Relaxed structures from a DFT study of randomly placed B atoms on Si sites in NiSi (Pnma); 6.2 per 100 lattice sites, or 12% of the Si sites

They can include metastable forms, forms that only their symmetry keeps from distorting, and reference structures, such as a clean host or a free molecule. Many lattices were held, and may come from another functional. Learned potentials proposed many of the starting structures, and made any amorphous part.

A periodic cell (12 B, 96 Ni and 84 Si atoms), relaxed in PBEsol with the lattice free:
192
Lattice="0.0066 6.28 -11.269 -10.311 -6.2715 -5.6237 -10.3097 6.2636 5.631" pbc="T T T"
Ni -10.329 -0.75 -15.119
Si -11.92 0.783 -14.476
B -8.649 2.324 -13.768
Si -13.768 2.344 -13.722
Ni -5.001 3.829 -13.051
Ni -10.181 0.91 -13.008
Ni -10.191 3.756 -13.039
Ni -15.448 3.698 -12.914
Ni -7.733 0.993 -12.402
Ni -7.736 3.722 -12.382
Ni -12.892 0.798 -12.284
Ni -12.963 3.905 -12.279
Si -6.097 5.412 -11.765
Si -11.205 -0.742 -11.71
Si -16.327 5.377 -11.696
Si -11.249 5.423 -11.735
Si -11.299 2.364 -11.634
Si -6.046 2.392 -11.63
B -14.562 3.912 -10.938
Si -9.346 -2.496 -10.766
Si -9.373 0.811 -10.815
Si -14.627 0.879 -10.754
Si -9.387 3.921 -10.846
Si -4.117 3.895 -10.815
Ni -2.484 5.498 -10.299
Ni -12.925 -0.77 -10.205
Ni -7.8 -0.8 -10.197
Ni -7.78 2.39 -10.167
Ni -13.043 2.503 -10.205
Ni -12.998 5.36 -10.23
Ni -7.749 5.475 -10.222
Ni -18.016 5.307 -10.131
Ni -15.544 2.655 -9.618
Ni -15.521 5.24 -9.556
Ni -10.354 -0.823 -9.512
Ni -5.158 2.341 -9.469
Ni -10.356 2.399 -9.464
Ni -10.342 5.506 -9.516
Ni -5.166 5.513 -9.536
Si -11.933 -2.449 -8.923
Si -11.974 0.835 -8.912
Si -6.844 0.785 -8.852
Si -1.599 3.886 -8.93
Si -17.076 7.032 -8.924
Si -12.027 7.062 -8.928
Si -6.798 7.11 -8.908
B -17.111 3.93 -8.8
Si -6.766 3.941 -8.842
Si -11.967 3.955 -8.812
B -13.795 8.675 -8.124
Si -8.735 8.716 -8.057
Si -13.788 -0.873 -8.011
Si -8.721 -0.859 -7.975
Si -3.389 2.236 -8.002
Si -13.885 2.405 -8.031
Si -8.67 2.379 -7.981
Si -18.911 5.476 -7.994
Si -13.872 5.513 -8.006
Si -3.526 5.526 -8.029
Si -8.613 5.578 -7.995
Ni -10.28 7.078 -7.45
Ni -15.395 0.759 -7.419
Ni -10.284 0.787 -7.379
Ni -5.139 0.787 -7.367
Ni -15.542 3.93 -7.41
Ni -5.044 3.868 -7.393
Ni -10.259 4.01 -7.365
Ni -15.381 7.18 -7.439
Ni -10.308 -2.589 -7.342
Ni -5.154 7.272 -7.313
Ni -10.358 10.4 -7.329
Ni -12.901 7.267 -6.811
Ni -12.845 10.084 -6.767
Ni -12.775 -2.521 -6.689
Ni -7.731 -2.444 -6.691
Ni -12.828 0.791 -6.72
Ni -7.721 0.775 -6.663
Ni -18.001 3.837 -6.7
Ni -2.491 3.935 -6.721
Ni -12.872 3.955 -6.651
Ni -7.687 3.957 -6.683
Ni -7.569 7.264 -6.691
Ni -7.649 10.126 -6.696
Si -11.236 -0.855 -6.108
Si -6.028 5.52 -6.114
Si -16.482 5.565 -6.136
Si -11.293 5.609 -6.086
Si -11.191 8.65 -6.073
B -11.203 -4.005 -5.999
Si -6.126 -0.822 -6.035
Si -16.378 2.307 -6.043
Si -11.232 2.388 -6.047
Si -6.108 2.373 -6.028
B -6.076 8.695 -5.963
B -11.256 11.794 -6.028
Si -9.44 -5.549 -5.265
Si -14.572 7.066 -5.261
Si -9.468 -2.468 -5.221
Si -14.521 -2.357 -5.224
Si -14.483 0.772 -5.218
Si -4.257 0.777 -5.194
Si -14.559 3.928 -5.177
Si -4.132 3.855 -5.21
Si -9.441 4.023 -5.177
Si -9.217 7.105 -5.235
Si -9.435 10.202 -5.205
Si -9.359 0.812 -5.147
Ni -12.795 -3.935 -4.622
Ni -7.813 -0.865 -4.553
Ni -12.906 -0.836 -4.569
Ni -12.909 5.688 -4.552
Ni -7.627 8.829 -4.585
Ni -7.808 -3.954 -4.543
Ni -18.041 2.081 -4.505
Ni -2.553 2.129 -4.527
Ni -12.923 2.371 -4.548
Ni -7.753 2.576 -4.481
Ni -7.664 5.341 -4.55
Ni -12.857 8.428 -4.505
Ni -10.338 -0.815 -3.876
Ni -15.555 -0.685 -3.855
Ni -0.097 2.118 -3.861
Ni -5.209 5.364 -3.885
Ni -15.559 5.5 -3.897
Ni -10.413 5.703 -3.911
Ni -10.403 8.45 -3.855
Ni -10.266 -4.009 -3.832
Ni -5.204 -0.805 -3.834
Ni -15.53 2.244 -3.844
Ni -10.357 2.39 -3.844
Ni -5.267 2.456 -3.843
Si -6.712 7.105 -3.376
Si -6.849 0.81 -3.29
Si -17.144 3.825 -3.274
Si -11.935 4.03 -3.277
Si -11.912 -2.393 -3.208
Si -6.812 -2.448 -3.202
Si -11.961 0.764 -3.228
B -6.783 3.958 -3.168
B -11.961 7.03 -3.157
B -17.091 0.747 -3.115
B -1.658 0.761 -3.112
Si -13.838 5.529 -2.464
Si -8.597 5.498 -2.498
Si -8.631 8.616 -2.488
Si -13.901 -0.829 -2.361
Si -3.423 -0.716 -2.371
Si -18.956 2.16 -2.401
Si -3.494 2.267 -2.426
Si -8.667 2.466 -2.352
Si -8.666 -0.854 -2.348
Si -13.79 2.393 -2.33
Ni -15.498 0.793 -1.768
Ni -10.256 0.793 -1.76
Ni -5.147 0.769 -1.779
Ni -15.435 3.908 -1.761
Ni -5.203 3.921 -1.811
Ni -10.376 6.888 -1.785
Ni -10.309 4.154 -1.694
Ni -10.246 10.166 -1.749
Ni -7.712 0.791 -1.075
Ni -7.706 4.015 -1.052
Ni -12.772 6.88 -1.068
Ni -7.676 7.059 -1.13
Ni -17.944 0.723 -1.004
Ni -12.87 0.736 -1.049
Ni -2.401 0.841 -1.039
Ni -12.767 4.139 -1.036
Si -11.273 2.425 -0.492
Si -11.251 8.548 -0.481
Si -16.374 2.347 -0.359
Si -6.112 2.364 -0.448
Si -6.072 5.511 -0.427
B -11.232 5.54 -0.331
Si -9.441 6.954 0.284
Si -9.399 0.793 0.408
Si -4.167 0.778 0.37
Si -14.452 3.999 0.442
Si -14.556 0.704 0.482
Si -9.428 4.086 0.463
Ni -12.94 2.356 1.045
Ni -7.817 2.41 1.031
Ni -12.807 5.679 1.098
Ni -7.714 5.671 1.134
Ni -5.194 2.339 1.715
Ni -10.395 2.387 1.717
Ni -15.383 2.38 1.791
Ni -10.441 5.65 1.787
Si -12.008 3.94 2.364
Si -6.786 3.955 2.388
Si -8.651 5.531 3.25
Ni -10.408 6.99 3.938

A periodic cell (12 B, 96 Ni and 84 Si atoms), relaxed in PBEsol with the lattice free:
192
Lattice="-0.0067 0.0039 -11.2382 -10.3184 -9.4408 -0.0021 -10.3056 9.4278 -0.01" pbc="T T T"
Si -19.704 0.804 -10.856
Si -4.256 3.892 -10.898
Si -9.316 -5.429 -10.811
Si -14.61 -2.469 -10.771
Si -9.442 -2.307 -10.784
Si -4.171 -2.34 -10.838
Si -14.564 0.78 -10.842
B -9.197 0.792 -10.777
Si -4.334 0.84 -10.754
Si -9.394 3.828 -10.806
Si -14.594 4.006 -10.787
Si -9.332 7.032 -10.774
Ni -7.761 -7.06 -10.195
Ni -18.094 -0.79 -10.212
Ni -12.956 -0.843 -10.219
Ni -2.634 -0.726 -10.182
Ni -13.003 2.402 -10.207
Ni -2.624 2.391 -10.234
Ni -12.904 5.439 -10.16
Ni -12.976 -3.943 -10.125
Ni -7.768 -3.693 -10.088
Ni -7.736 -0.915 -10.143
Ni -7.693 2.489 -10.121
Ni -7.743 5.285 -10.081
Ni -10.246 -0.555 -9.572
Ni -10.322 -7.013 -9.516
Ni -15.606 -4.131 -9.453
Ni -5.274 -0.92 -9.46
Ni -15.537 -0.803 -9.52
Ni -10.141 2.112 -9.508
Ni -15.559 2.356 -9.522
Ni -5.321 2.506 -9.506
Ni -10.304 5.466 -9.453
Ni -10.371 8.67 -9.515
Ni -10.388 -3.973 -9.433
Ni -5.281 -3.739 -9.449
Si -6.804 -5.411 -8.896
Si -17.101 -2.409 -8.868
Si -11.932 -2.328 -8.851
Si -17.131 0.76 -8.852
Si -11.97 0.818 -8.866
Si -6.851 0.813 -8.922
Si -1.636 0.853 -8.859
Si -11.872 3.819 -8.863
Si -11.953 7.081 -8.877
Si -11.993 -5.53 -8.816
B -6.813 -2.314 -8.763
B -6.855 3.87 -8.759
B -8.581 2.332 -8.154
Si -13.803 -0.792 -8.053
Si -3.581 2.401 -8.052
Si -8.713 -3.931 -7.998
Si -8.572 -0.815 -7.982
Si -3.561 -0.779 -7.962
Si -19.05 -0.745 -8.014
Si -13.958 2.348 -7.976
Si -13.806 5.512 -8.029
Si -8.584 -7.043 -7.946
Si -13.925 -3.968 -7.919
Si -8.584 5.427 -7.926
Ni -5.25 -2.486 -7.353
Ni -10.264 -2.303 -7.387
Ni -10.201 0.844 -7.373
Ni -5.144 0.809 -7.413
Ni -10.156 3.714 -7.442
Ni -5.254 3.901 -7.402
Ni -10.244 7.045 -7.393
Ni -10.328 -8.397 -7.289
Ni -10.326 -5.691 -7.284
Ni -15.491 0.587 -7.299
Ni -15.487 4.116 -7.327
Ni -15.469 -2.151 -7.232
Ni -7.734 0.966 -6.763
Ni -7.707 3.673 -6.816
Ni -7.617 -5.349 -6.654
Ni -7.616 -2.487 -6.704
Ni -17.949 -2.247 -6.678
Ni -12.923 0.784 -6.665
Ni -2.477 0.924 -6.678
Ni -12.894 3.888 -6.69
Ni -12.826 7.075 -6.693
Ni -12.8 -5.61 -6.642
Ni -12.956 -2.357 -6.649
Ni -17.944 0.661 -6.645
Si -16.368 -3.875 -6.073
Si -11.264 -3.932 -6.06
Si -11.281 -0.764 -6.055
Si -6.151 -0.764 -6.115
Si -0.914 -0.729 -6.099
Si -16.407 2.358 -6.126
Si -11.229 5.409 -6.126
B -6.087 -3.896 -5.972
B -16.434 -0.81 -5.969
Si -11.29 2.322 -6.032
Si -6.037 2.333 -5.993
B -11.259 -7.045 -5.945
B -14.532 -2.391 -5.276
Si -4.295 -2.38 -5.262
Si -14.519 -5.491 -5.185
Si -9.364 -5.499 -5.207
Si -9.334 -2.35 -5.239
Si -14.628 0.673 -5.152
Si -19.705 0.815 -5.181
Si -9.381 0.772 -5.188
Si -4.17 0.772 -5.209
Si -9.356 3.867 -5.25
Si -14.611 3.98 -5.219
Si -9.352 7.054 -5.226
Ni -12.826 -7.056 -4.6
Ni -7.754 -7.063 -4.564
Ni -7.684 -3.891 -4.621
Ni -13.022 -3.777 -4.597
Ni -13.009 -0.958 -4.573
Ni -18.004 -0.816 -4.618
Ni -2.611 -0.828 -4.57
Ni -13.001 2.343 -4.557
Ni -7.755 5.438 -4.607
Ni -12.954 5.509 -4.6
Ni -7.754 -0.773 -4.531
Ni -7.771 2.33 -4.546
Ni -15.494 -1.055 -4.009
Ni -10.376 -7.013 -3.881
Ni -15.394 -3.808 -3.906
Ni -10.335 -0.842 -3.853
Ni -5.191 -0.783 -3.866
Ni -5.157 2.323 -3.861
Ni -15.513 2.388 -3.877
Ni -10.411 2.364 -3.868
Ni -10.34 5.452 -3.906
Ni -10.353 8.598 -3.885
Ni -10.214 -3.89 -3.848
Ni -5.14 -3.894 -3.85
Si -11.982 -5.344 -3.293
Si -17.058 0.745 -3.302
Si -11.998 0.711 -3.277
Si -6.726 3.93 -3.263
Si -6.818 -5.421 -3.25
Si -17.143 -2.439 -3.237
Si -11.954 -2.438 -3.173
Si -6.819 -2.395 -3.208
Si -6.793 0.784 -3.167
Si -1.644 0.775 -3.249
Si -12.045 3.975 -3.236
Si -11.989 7 -3.242
B -13.852 -3.925 -2.496
B -8.635 -3.9 -2.511
B -13.837 5.504 -2.498
Si -8.678 -7 -2.36
Si -13.879 -0.89 -2.375
Si -18.968 -0.814 -2.424
Si -8.702 2.32 -2.409
Si -3.44 2.429 -2.402
Si -8.645 5.386 -2.359
Si -8.663 -0.773 -2.271
Si -3.541 -0.794 -2.321
Si -13.845 2.402 -2.346
Ni -10.27 -8.64 -1.772
Ni -10.215 -5.307 -1.794
Ni -15.398 -2.547 -1.758
Ni -10.197 -2.494 -1.765
Ni -5.044 -2.475 -1.788
Ni -15.424 0.779 -1.778
Ni -10.298 0.776 -1.753
Ni -10.309 3.881 -1.759
Ni -5.077 3.923 -1.778
Ni -15.38 4.114 -1.785
Ni -10.259 7.007 -1.764
Ni -5.164 0.974 -1.642
Ni -12.904 -5.282 -1.158
Ni -7.738 -5.254 -1.144
Ni -12.938 -2.566 -1.097
Ni -7.757 -2.536 -1.125
Ni -17.989 0.773 -1.103
Ni -12.862 0.754 -1.077
Ni -12.915 4.109 -1.12
Ni -12.86 6.867 -1.14
Ni -7.69 7.034 -1.064
Ni -2.564 0.822 -1.049
Ni -7.605 3.726 -1.041
Ni -7.709 0.914 -0.912
Si -11.255 -6.963 -0.527
Si -16.383 -0.85 -0.49
Si -11.249 -0.838 -0.474
Si -6.13 -0.82 -0.508
Si -0.972 -0.816 -0.481
Si -16.44 2.455 -0.544
Si -11.243 2.3 -0.375
Si -6.149 5.401 -0.421
Si -11.18 5.455 -0.381
Si -11.245 -3.918 -0.342
Si -6.087 -3.868 -0.35
B -6.11 2.374 -0.302

A periodic cell (12 B, 96 Ni and 84 Si atoms), relaxed in PBEsol with the lattice free:
192
Lattice="5.1771 0.0018 -11.2665 10.3442 6.2435 5.6276 5.1688 -12.479 -0.0016" pbc="T T T"
Si 6.077 -2.232 -10.823
Ni 7.674 -7.133 -10.22
Ni 7.699 -3.827 -10.2
Ni 7.629 -0.573 -10.191
Ni 10.354 -10.357 -9.567
Ni 5.241 -0.562 -9.554
Ni 10.329 -6.986 -9.516
Ni 10.249 -3.837 -9.52
Si 13.876 -8.681 -8.916
Si 8.749 -8.646 -8.875
Si 8.641 -5.467 -8.913
Si 8.638 -2.169 -8.898
Si 8.802 0.767 -8.816
Si 12.05 -3.822 -8.17
B 6.843 -0.712 -8.153
Si 12.003 -10.248 -8.011
Si 6.807 -7.069 -8.015
Si 12.029 -6.961 -8.005
Si 6.843 -3.798 -7.977
Si 12.177 -0.83 -7.969
Ni 15.624 -8.708 -7.437
Ni 10.421 -8.631 -7.399
Ni 10.377 -5.386 -7.438
Ni 15.584 -5.229 -7.41
Ni 10.412 -2.314 -7.416
Ni 5.325 -2.101 -7.422
Ni 5.261 0.602 -7.378
Ni 10.588 0.894 -7.45
Ni 7.791 -2.069 -6.759
Ni 7.761 0.574 -6.753
Ni 13.007 1.001 -6.809
Ni 12.928 3.73 -6.833
Ni 7.77 -8.665 -6.677
Ni 12.979 -8.61 -6.72
Ni 7.776 -5.459 -6.705
Ni 13.059 -5.281 -6.729
Ni 13.088 -2.515 -6.696
Si 14.605 -6.989 -6.226
Si 14.551 -0.793 -6.173
Si 9.411 -10.218 -6.066
Si 9.401 -7.032 -6.115
Si 9.368 -3.827 -6.099
Si 9.529 -0.696 -6.072
Si 9.366 2.251 -6.092
Si 14.491 5.535 -6.07
B 14.599 -3.924 -6.003
Si 14.638 2.39 -6.028
Si 4.167 -0.811 -5.95
Si 11.296 -5.435 -5.287
Si 16.438 -5.408 -5.329
Si 16.337 -2.436 -5.259
Si 11.39 0.836 -5.25
Si 11.238 3.851 -5.264
Si 11.328 -8.652 -5.193
Si 6.049 -8.645 -5.17
Si 6.077 -5.448 -5.198
Si 11.34 -2.323 -5.215
Si 6.19 -2.225 -5.192
Si 6.106 0.74 -5.228
Si 16.466 0.781 -5.212
Ni 12.908 -7.006 -4.66
Ni 7.673 -10.224 -4.574
Ni 7.705 -7.05 -4.574
Ni 18.006 -7.047 -4.615
Ni 7.708 -3.869 -4.612
Ni 12.99 -3.936 -4.617
Ni 18.052 -3.907 -4.576
Ni 12.932 -0.76 -4.583
Ni 7.849 -0.564 -4.476
Ni 7.787 2.137 -4.492
Ni 12.913 2.441 -4.543
Ni 15.464 -6.991 -3.975
Ni 10.332 -10.207 -3.85
Ni 5.093 -7.033 -3.857
Ni 10.267 -7.027 -3.927
Ni 15.426 -3.984 -3.902
Ni 10.327 -3.903 -3.909
Ni 5.119 -3.82 -3.895
Ni 15.459 -0.771 -3.899
Ni 10.311 -0.643 -3.866
Ni 10.239 2.23 -3.866
Ni 15.5 2.364 -3.857
Ni 5.187 -0.752 -3.8
Si 8.665 -8.646 -3.251
Si 13.89 -8.576 -3.283
Si 8.681 -5.441 -3.253
Si 8.757 -2.308 -3.284
Si 13.839 -5.531 -3.233
Si 19.002 -5.484 -3.21
Si 3.522 -2.287 -3.165
Si 13.864 -2.343 -3.249
Si 3.493 0.711 -3.195
Si 13.841 0.826 -3.206
Si 13.943 3.997 -3.211
B 8.751 0.798 -3.11
Si 17.159 -7.01 -2.463
Si 6.734 -10.202 -2.41
Si 11.897 -7.014 -2.446
Si 12.06 -3.974 -2.396
Si 17.074 -3.969 -2.38
Si 6.792 -3.879 -2.433
Si 1.534 -0.801 -2.419
Si 11.903 2.412 -2.369
Si 6.835 -6.99 -2.335
Si 11.948 -0.763 -2.337
Si 6.986 -0.739 -2.347
Si 6.93 2.347 -2.344
Ni 10.361 -8.652 -1.763
Ni 5.184 -8.575 -1.769
Ni 5.166 -5.477 -1.763
Ni 15.473 -5.666 -1.695
Ni 10.32 -5.292 -1.696
Ni 10.384 -2.55 -1.7
Ni 15.52 -2.366 -1.733
Ni 5.249 -2.237 -1.734
Ni 5.279 0.767 -1.723
Ni 10.307 0.815 -1.749
Ni 15.558 0.819 -1.743
Ni 10.339 4.141 -1.655
Ni 7.782 -8.665 -1.06
Ni 13.044 -8.376 -1.053
Ni 7.909 -2.479 -1.076
Ni 12.983 -2.354 -1.066
Ni 13 -5.661 -1.032
Ni 18.074 -5.497 -1.022
Ni 7.871 -5.277 -1.02
Ni 2.619 -2.243 -1.011
Ni 2.473 0.742 -1.022
Ni 7.923 0.811 -1.032
Ni 12.916 0.866 -1.021
Ni 12.82 3.95 -1.005
Si 9.375 -7.012 -0.468
Si 14.564 2.485 -0.466
Si 9.418 -10.218 -0.359
Si 4.17 -7.07 -0.433
Si 14.508 -3.997 -0.414
Si 4.218 -3.861 -0.443
Si 9.469 -0.863 -0.439
Si 14.546 -0.754 -0.409
Si 9.458 2.505 -0.41
B 14.562 -7.039 -0.302
B 9.468 -3.883 -0.326
Si 4.242 -0.695 -0.333
B 6.07 -11.707 0.339
B 11.2 3.958 0.346
Si 11.31 -8.511 0.394
Si 16.301 -5.617 0.446
Si 11.22 -5.475 0.426
Si 6.159 -5.378 0.437
Si 11.333 -2.437 0.42
Si 6.155 -2.346 0.39
Si 6.096 -8.638 0.46
Si 6.3 0.777 0.491
Si 11.218 0.843 0.531
Ni 7.651 -10.326 1.046
Ni 7.928 -3.697 1.046
Ni 7.712 -7.046 1.058
Ni 13.021 -7.005 1.117
Ni 7.851 -0.977 1.144
Ni 12.846 -0.763 1.07
Ni 12.802 2.531 1.051
Ni 12.742 5.335 1.06
Ni 12.896 -4.168 1.202
Ni 7.789 2.559 1.155
Ni 10.261 2.622 1.721
Ni 10.197 5.217 1.669
Ni 10.301 -7.051 1.788
Ni 15.366 -4.005 1.765
Ni 10.345 -3.839 1.772
Ni 10.264 -0.927 1.787
Ni 5.259 -0.78 1.795
Ni 5.305 2.35 1.787
Si 8.734 -5.412 2.32
Si 8.727 0.854 2.296
Si 13.805 0.853 2.346
B 13.894 -5.585 2.389
Si 13.757 -2.445 2.384
B 8.771 -2.398 2.47
B 8.623 3.962 2.468
B 11.909 -3.877 3.14
B 6.911 2.4 3.106
Si 12.094 -6.998 3.215
Si 11.935 -0.874 3.293
Si 11.93 2.447 3.255
Ni 15.407 -5.532 3.755
Ni 10.385 0.817 3.848
Ni 10.228 3.976 3.842
Ni 10.307 -2.577 3.867
Ni 12.916 -5.239 4.386
Ni 12.876 -2.571 4.514
Ni 12.941 0.799 4.547
Si 14.649 -3.98 5.21
